Relaxed structures: I4/mmm Ba4Sb2O(001) on F-43m InAs(100)

5 cells of Ba4Sb2O(001) on 8 of InAs(100), with [120] along [001]; the film is strained by +3.7% and +3.7% in the plane and −2.1% along its normal. The learned potential PET-MAD placed the film on the substrate, for up to three pairs of terminations. DFT then relaxed up to 6 Å on each side of the interface, with the rest of the substrate held and the rest of the film rigid, and the same atoms of each slab alone.

The interface (64 As, 60 Ba, 64 In, 15 O and 30 Sb atoms), relaxed in r2SCAN+rVV10:
233
Lattice="8.6093 8.6093 0 -8.6093 8.6093 0 0 0 61.44" pbc="T T F"
In -4.298 4.301 6.53
In -8.603 8.605 6.53
In 0.006 8.605 6.53
In -4.298 12.91 6.53
As -1.806 4.308 6.655
As 1.816 4.307 6.655
As -6.111 8.613 6.655
As -2.489 8.612 6.655
As 2.499 8.613 6.655
As 6.12 8.612 6.655
As -1.806 12.917 6.655
As 1.816 12.917 6.655
In -2.152 2.154 8.255
In 2.153 2.156 8.256
In -6.457 6.458 8.255
In -2.151 6.461 8.256
In 2.152 6.458 8.255
In 6.458 6.461 8.256
In -2.152 10.763 8.255
In 2.153 10.765 8.256
As 0 2.145 9.79
As -4.305 6.45 9.79
As 0 6.464 9.792
As 4.304 6.45 9.79
As -4.304 10.768 9.792
As 0 10.755 9.79
As 4.305 10.768 9.792
As 0 15.073 9.792
In 0 0 11.3
In -4.305 4.305 11.3
In 0 4.305 11.3
In 4.305 4.305 11.3
In -4.305 8.609 11.3
In 0 8.609 11.3
In 4.305 8.609 11.3
In 0 12.914 11.3
As -2.152 4.305 12.822
As 2.152 4.305 12.822
As -6.457 8.609 12.822
As -2.152 8.609 12.822
As 2.152 8.609 12.822
As 6.457 8.609 12.822
As -2.152 12.914 12.822
As 2.152 12.914 12.822
In -2.152 2.152 14.344
In 2.152 2.152 14.344
In -6.457 6.457 14.344
In -2.152 6.457 14.344
In 2.152 6.457 14.344
In 6.457 6.457 14.344
In -2.152 10.762 14.344
In 2.152 10.762 14.344
As 0 2.152 15.866
As -4.305 6.457 15.866
As 0 6.457 15.866
As 4.305 6.457 15.866
As -4.305 10.762 15.866
As 0 10.762 15.866
As 4.305 10.762 15.866
As 0 15.066 15.866
In 0 0 17.388
In -4.305 4.305 17.388
In 0 4.305 17.388
In 4.305 4.305 17.388
In -4.305 8.609 17.388
In 0 8.609 17.388
In 4.305 8.609 17.388
In 0 12.914 17.388
As -2.152 4.305 18.91
As 2.152 4.305 18.91
As -6.457 8.609 18.91
As -2.152 8.609 18.91
As 2.152 8.609 18.91
As 6.457 8.609 18.91
As -2.152 12.914 18.91
As 2.152 12.914 18.91
In -2.152 2.152 20.432
In 2.152 2.152 20.432
In -6.457 6.457 20.432
In -2.152 6.457 20.432
In 2.152 6.457 20.432
In 6.457 6.457 20.432
In -2.152 10.762 20.432
In 2.152 10.762 20.432
As 0 2.152 21.954
As -4.305 6.457 21.954
As 0 6.457 21.954
As 4.305 6.457 21.954
As -4.305 10.762 21.954
As 0 10.762 21.954
As 4.305 10.762 21.954
As 0 15.066 21.954
In 0 0 23.476
In -4.305 4.305 23.476
In 0 4.305 23.476
In 4.305 4.305 23.476
In -4.305 8.609 23.476
In 0 8.609 23.476
In 4.305 8.609 23.476
In 0 12.914 23.476
As 2.121 4.355 24.926
As -2.126 12.884 24.937
As -2.168 4.329 25.036
As -6.457 8.565 24.955
As -2.124 8.609 25.011
As 2.138 8.638 25.039
As 6.446 8.553 24.974
As 2.167 12.892 25.073
In 2.11 2.174 26.337
In 2.016 6.447 26.5
In 6.46 10.707 26.463
In -1.898 10.776 26.506
In -2.125 14.989 26.473
In -2.309 6.505 26.597
In 2.09 15.101 26.575
In 2.202 10.729 26.682
As -4.266 11.239 27.642
As 0.064 1.7 27.934
As 4.215 6.088 27.957
As -0.106 6.416 28.193
As 4.45 10.837 28.209
As -0.092 15.24 28.17
As -4.427 6.567 28.286
As 0.097 10.665 28.386
In -0.549 3.932 29.007
In 4.83 8.35 28.996
In -4.626 9.138 29.015
In 0.958 13.074 29.229
Ba -2.514 12.645 29.791
Ba 2.15 5.937 30.594
Ba -2.232 6.988 30.638
Ba -8.323 8.676 30.74
Ba 3.551 10.748 31.351
Sb 5.517 7.353 31.615
Sb -4.834 10.314 31.603
Sb -1.282 3.72 31.706
Sb 2.035 13.963 31.666
Sb 0.558 8.746 31.837
Ba -2.173 9.65 34.042
Ba 1.3 2.793 34.066
Ba -3.898 4.603 34.136
Ba -5.638 7.932 34.102
Ba 6.453 9.73 34.146
O 3.849 10.627 34.084
Ba 1.084 11.419 34.136
Ba -3.911 13.101 34.106
Ba -0.519 14.843 34.097
Ba -0.392 6.261 34.222
Ba 2.979 7.978 34.201
O -8.228 8.81 34.306
O 2.176 5.342 34.415
O -3.021 7.114 34.404
O -1.401 12.312 34.497
Sb -1.328 3.665 36.499
Sb 5.559 7.109 36.499
Sb 0.393 8.831 36.499
Sb -4.772 10.553 36.499
Sb 2.115 13.996 36.499
Ba 2.112 5.388 37.08
Ba -3.054 7.11 37.08
Ba -8.219 8.832 37.08
Ba 3.834 10.554 37.08
Ba -1.332 12.276 37.08
Ba -1.333 3.667 39.981
Ba 5.554 7.111 39.981
Ba 0.389 8.832 39.981
Ba -4.777 10.554 39.981
Ba 2.111 13.998 39.981
Sb 2.113 5.382 40.562
Sb -3.053 7.104 40.562
Sb -8.219 8.825 40.562
Sb 3.835 10.547 40.562
Sb -1.331 12.269 40.562
Ba 1.249 2.803 42.995
O -1.333 3.665 42.993
Ba -3.916 4.525 42.995
Ba -0.47 6.247 42.992
O 5.554 7.108 42.993
Ba -5.636 7.969 42.992
Ba 2.971 7.968 42.995
O 0.389 8.83 42.993
Ba -2.194 9.69 42.995
Ba 6.417 9.691 42.992
O -4.777 10.552 42.993
Ba 1.252 11.413 42.992
Ba -3.914 13.135 42.992
O 2.111 13.996 42.993
Ba -0.472 14.856 42.995
Sb 2.115 5.387 45.427
Sb -3.05 7.109 45.427
Sb -8.216 8.831 45.427
Sb 3.837 10.553 45.427
Sb -1.328 12.274 45.427
Ba -1.332 3.666 46.008
Ba 5.556 7.11 46.008
Ba 0.39 8.832 46.008
Ba -4.776 10.554 46.008
Ba 2.112 13.998 46.008
Ba 2.111 5.389 48.909
Ba -3.055 7.111 48.909
Ba -8.221 8.832 48.909
Ba 3.832 10.554 48.909
Ba -1.333 12.276 48.909
Sb -1.331 3.66 49.49
Sb 5.556 7.104 49.49
Sb 0.391 8.825 49.49
Sb -4.775 10.547 49.49
Sb 2.113 13.991 49.49
Ba 1.25 2.805 52.036
Ba -3.916 4.527 52.036
Ba -0.471 6.25 52.04
Ba -5.636 7.972 52.04
Ba 2.972 7.971 52.036
Ba -2.194 9.693 52.036
Ba 6.417 9.694 52.04
Ba 1.251 11.416 52.04
Ba -3.914 13.138 52.04
Ba -0.472 14.858 52.036
O 2.115 5.389 52.323
O -3.051 7.111 52.323
O -8.216 8.833 52.323
O 3.837 10.555 52.323
O -1.329 12.277 52.323
Sb -1.329 3.665 54.372
Sb 5.559 7.108 54.372
Sb 0.393 8.83 54.372
Sb -4.772 10.552 54.372
Sb 2.115 13.996 54.372
Ba 2.116 5.388 54.913
Ba -3.05 7.11 54.913
Ba -8.215 8.832 54.913
Ba 3.838 10.553 54.913
Ba -1.328 12.275 54.913

The strained slab of I4/mmm Ba4Sb2O(001) alone (60 Ba, 15 O and 30 Sb atoms), relaxed in r2SCAN+rVV10:
105
Lattice="8.6093 8.6093 0 -8.6093 8.6093 0 0 0 38.4" pbc="T T F"
Ba 2.108 5.385 7.304
Ba -3.054 7.108 7.304
Ba -8.225 8.834 7.304
Ba 3.825 10.552 7.304
Ba -1.337 12.276 7.305
Sb -1.334 3.666 7.799
Sb 5.55 7.109 7.799
Sb 0.386 8.831 7.799
Sb -4.781 10.555 7.799
Sb 2.107 13.996 7.798
O 2.108 5.388 9.898
O -3.057 7.11 9.893
O -8.223 8.831 9.893
O 3.83 10.554 9.893
O -1.336 12.275 9.895
Ba 1.247 2.804 10.158
Ba -3.92 4.526 10.154
Ba -0.476 6.248 10.155
Ba -5.643 7.97 10.151
Ba 2.966 7.969 10.156
Ba -2.199 9.692 10.156
Ba 6.409 9.693 10.153
Ba 1.245 11.416 10.155
Ba -3.922 13.137 10.156
Ba -0.477 14.859 10.155
Sb -1.336 3.664 12.708
Sb 5.551 7.108 12.708
Sb 0.385 8.83 12.708
Sb -4.78 10.552 12.708
Sb 2.107 13.995 12.708
Ba 2.104 5.388 13.289
Ba -3.062 7.109 13.289
Ba -8.227 8.831 13.289
Ba 3.826 10.553 13.289
Ba -1.34 12.275 13.289
Ba -1.341 3.666 16.189
Ba 5.546 7.11 16.189
Ba 0.381 8.832 16.189
Ba -4.785 10.553 16.189
Ba 2.103 13.997 16.189
Sb 2.105 5.381 16.771
Sb -3.061 7.103 16.771
Sb -8.226 8.825 16.771
Sb 3.827 10.546 16.771
Sb -1.339 12.268 16.771
Ba 1.241 2.802 19.204
O -1.341 3.664 19.202
Ba -3.924 4.524 19.204
Ba -0.478 6.246 19.201
O 5.547 7.107 19.202
Ba -5.644 7.968 19.201
Ba 2.963 7.968 19.204
O 0.381 8.829 19.202
Ba -2.202 9.689 19.204
Ba 6.41 9.69 19.201
O -4.785 10.551 19.202
Ba 1.244 11.412 19.201
Ba -3.922 13.134 19.201
O 2.103 13.995 19.202
Ba -0.48 14.855 19.204
Sb 2.107 5.386 21.636
Sb -3.058 7.108 21.636
Sb -8.224 8.83 21.636
Sb 3.829 10.552 21.636
Sb -1.336 12.274 21.636
Ba -1.34 3.666 22.217
Ba 5.548 7.109 22.217
Ba 0.382 8.831 22.217
Ba -4.783 10.553 22.217
Ba 2.104 13.997 22.217
Ba 2.103 5.388 25.117
Ba -3.063 7.11 25.117
Ba -8.229 8.832 25.117
Ba 3.824 10.553 25.117
Ba -1.341 12.275 25.117
Sb -1.339 3.659 25.699
Sb 5.549 7.103 25.699
Sb 0.383 8.825 25.699
Sb -4.783 10.546 25.699
Sb 2.105 13.99 25.699
Ba 1.242 2.805 28.245
Ba -3.924 4.526 28.245
Ba -0.479 6.249 28.248
Ba -5.644 7.971 28.248
Ba 2.964 7.97 28.245
Ba -2.202 9.692 28.245
Ba 6.409 9.693 28.248
Ba 1.243 11.415 28.248
Ba -3.922 13.137 28.248
Ba -0.48 14.858 28.245
O 2.107 5.388 28.532
O -3.059 7.11 28.532
O -8.224 8.832 28.532
O 3.829 10.554 28.532
O -1.337 12.276 28.532
Sb -1.337 3.664 30.581
Sb 5.551 7.108 30.581
Sb 0.385 8.829 30.581
Sb -4.78 10.551 30.581
Sb 2.107 13.995 30.581
Ba 2.108 5.387 31.121
Ba -3.058 7.109 31.121
Ba -8.223 8.831 31.121
Ba 3.83 10.553 31.121
Ba -1.336 12.274 31.121

The interface (64 As, 60 Ba, 64 In, 15 O and 30 Sb atoms), relaxed in r2SCAN+rVV10:
233
Lattice="8.6093 8.6093 0 -8.6093 8.6093 0 0 0 64" pbc="T T F"
As 2.148 4.309 7.204
As -2.156 8.614 7.204
As 6.453 8.614 7.204
As 2.148 12.918 7.204
In 2.151 2.656 9.12
In 2.152 5.948 9.134
In -2.154 6.961 9.12
In 6.456 6.961 9.12
In -2.152 10.253 9.134
In 6.457 10.253 9.134
In 2.151 11.265 9.12
In 2.152 14.557 9.134
As 0.004 2.158 10.574
As -4.301 6.463 10.574
As -0.005 6.462 10.572
As 4.309 6.463 10.574
As -4.31 10.766 10.572
As 0.004 10.767 10.574
As 4.299 10.766 10.572
As -0.005 15.071 10.572
In -4.281 4.311 12.121
In -0.024 4.31 12.121
In -8.585 8.616 12.121
In -4.329 8.615 12.121
In 0.024 8.616 12.121
In 4.28 8.615 12.121
In -4.281 12.92 12.121
In -0.025 12.92 12.121
As -2.152 4.305 13.633
As 2.152 4.305 13.633
As -6.457 8.609 13.633
As -2.152 8.609 13.633
As 2.152 8.609 13.633
As 6.457 8.609 13.633
As -2.152 12.914 13.633
As 2.152 12.914 13.633
In -2.152 2.152 15.155
In 2.152 2.152 15.155
In -6.457 6.457 15.155
In -2.152 6.457 15.155
In 2.152 6.457 15.155
In 6.457 6.457 15.155
In -2.152 10.762 15.155
In 2.152 10.762 15.155
As 0 2.152 16.677
As -4.305 6.457 16.677
As 0 6.457 16.677
As 4.305 6.457 16.677
As -4.305 10.762 16.677
As 0 10.762 16.677
As 4.305 10.762 16.677
As 0 15.066 16.677
In 0 0 18.199
In -4.305 4.305 18.199
In 0 4.305 18.199
In 4.305 4.305 18.199
In -4.305 8.609 18.199
In 0 8.609 18.199
In 4.305 8.609 18.199
In 0 12.914 18.199
As -2.152 4.305 19.721
As 2.152 4.305 19.721
As -6.457 8.609 19.721
As -2.152 8.609 19.721
As 2.152 8.609 19.721
As 6.457 8.609 19.721
As -2.152 12.914 19.721
As 2.152 12.914 19.721
In -2.152 2.152 21.243
In 2.152 2.152 21.243
In -6.457 6.457 21.243
In -2.152 6.457 21.243
In 2.152 6.457 21.243
In 6.457 6.457 21.243
In -2.152 10.762 21.243
In 2.152 10.762 21.243
As 0 2.152 22.765
As -4.305 6.457 22.765
As 0 6.457 22.765
As 4.305 6.457 22.765
As -4.305 10.762 22.765
As 0 10.762 22.765
As 4.305 10.762 22.765
As 0 15.066 22.765
In 0 0 24.287
In -4.305 4.305 24.287
In 0 4.305 24.287
In 4.305 4.305 24.287
In -4.305 8.609 24.287
In 0 8.609 24.287
In 4.305 8.609 24.287
In 0 12.914 24.287
As -2.152 4.305 25.809
As 2.152 4.305 25.809
As -6.457 8.609 25.809
As -2.152 8.609 25.809
As 2.152 8.609 25.809
As 6.457 8.609 25.809
As -2.152 12.914 25.809
As 2.152 12.914 25.809
In -2.448 10.787 27.232
In -2.072 6.466 27.331
In 2.107 10.761 27.291
In 2.132 15.04 27.255
In -2.095 2.119 27.381
In 2.042 2.154 27.411
In 2.281 6.473 27.393
In 6.38 6.458 27.409
As -0.209 10.567 28.457
As -4.32 6.553 28.791
As 4.246 10.762 28.824
As 0.046 14.751 28.825
As 0.108 6.581 28.919
As -4.415 10.88 28.978
As -0.025 1.772 29.055
As 4.248 6.599 29.256
In -0.587 4.22 29.819
In -3.318 4.368 29.757
In -7.138 8.098 30.148
In -1 8.728 30.212
In -0.146 12.421 30.258
In -4.202 8.617 30.403
In -4.077 12.854 30.759
In 3.841 9.234 30.89
Ba 6.809 7.107 31.25
As 1.259 10.173 31.41
Ba 1.624 6.787 32.006
As -1.846 12.705 32.188
As -1.906 4.096 32.262
Ba 0.603 1.948 32.769
As -5.19 8.274 33.014
Ba 3.402 12.595 32.995
Sb 1.212 15.535 33.052
Ba -2.513 9.649 33.193
Sb 3.318 4.069 33.376
Sb 5.21 9.209 33.397
Sb -1.298 6.224 33.639
Sb 0.738 10.515 33.92
Ba -2.199 3.248 35.601
O 0.325 2.161 35.659
O 3.793 12.744 35.662
Ba 4.565 6.516 35.767
Ba -3.999 6.68 35.806
Ba -2.23 11.929 35.839
Ba 7.95 8.246 35.889
Ba -5.663 10.037 35.856
Ba 1.181 4.876 35.95
Ba 1.129 13.439 35.959
O -2.991 9.316 36.07
Ba 3.057 9.899 36.129
Ba -0.455 8.268 36.151
O 2.156 7.338 36.392
O -1.39 14.323 36.362
Sb 3.806 3.993 38.317
Sb -1.359 5.715 38.317
Sb -6.525 7.437 38.317
Sb 5.528 9.159 38.317
Sb 0.363 10.881 38.317
Ba 0.359 2.273 38.898
Ba 2.081 7.439 38.898
Ba -3.084 9.16 38.898
Ba 3.803 12.604 38.898
Ba -1.363 14.326 38.898
Ba 3.802 3.995 41.799
Ba -1.364 5.717 41.799
Ba -6.53 7.439 41.799
Ba 5.524 9.161 41.799
Ba 0.358 10.883 41.799
Sb 0.36 2.266 42.38
Sb 2.082 7.432 42.38
Sb -3.084 9.154 42.38
Sb 3.804 12.598 42.38
Sb -1.362 14.319 42.38
Ba -2.223 3.132 44.81
O 3.802 3.993 44.811
Ba 1.219 4.853 44.813
O -1.364 5.715 44.811
Ba -3.947 6.575 44.813
Ba 4.665 6.576 44.81
O -6.529 7.437 44.811
Ba -0.501 8.297 44.81
Ba 8.106 8.297 44.813
O 5.524 9.158 44.811
Ba -5.666 10.019 44.81
Ba 2.941 10.019 44.813
O 0.358 10.88 44.811
Ba -2.225 11.741 44.813
Ba 1.221 13.463 44.81
Sb 0.363 2.272 47.245
Sb 2.085 7.437 47.245
Sb -3.081 9.159 47.245
Sb 3.806 12.603 47.245
Sb -1.359 14.325 47.245
Ba 3.803 3.995 47.826
Ba -1.363 5.717 47.826
Ba -6.528 7.439 47.826
Ba 5.525 9.16 47.826
Ba 0.359 10.882 47.826
Ba 0.358 2.273 50.727
Ba 2.08 7.439 50.727
Ba -3.086 9.161 50.727
Ba 3.802 12.605 50.727
Ba -1.364 14.326 50.727
Sb 3.804 3.988 51.308
Sb -1.362 5.71 51.308
Sb -6.527 7.432 51.308
Sb 5.526 9.154 51.308
Sb 0.36 10.876 51.308
Ba -2.223 3.135 53.858
Ba 1.219 4.856 53.854
Ba -3.947 6.578 53.854
Ba 4.664 6.579 53.858
Ba -0.501 8.3 53.858
Ba 8.107 8.299 53.854
Ba -5.667 10.022 53.858
Ba 2.941 10.021 53.854
Ba -2.225 11.743 53.854
Ba 1.221 13.466 53.858
O 0.362 2.274 54.141
O 2.084 7.439 54.141
O -3.082 9.161 54.141
O 3.806 12.605 54.141
O -1.36 14.327 54.141
Sb 3.806 3.993 56.19
Sb -1.359 5.715 56.19
Sb -6.525 7.437 56.19
Sb 5.528 9.159 56.19
Sb 0.362 10.88 56.19
Ba 0.363 2.272 56.731
Ba 2.085 7.438 56.731
Ba -3.08 9.16 56.731
Ba 3.807 12.604 56.731
Ba -1.358 14.326 56.731
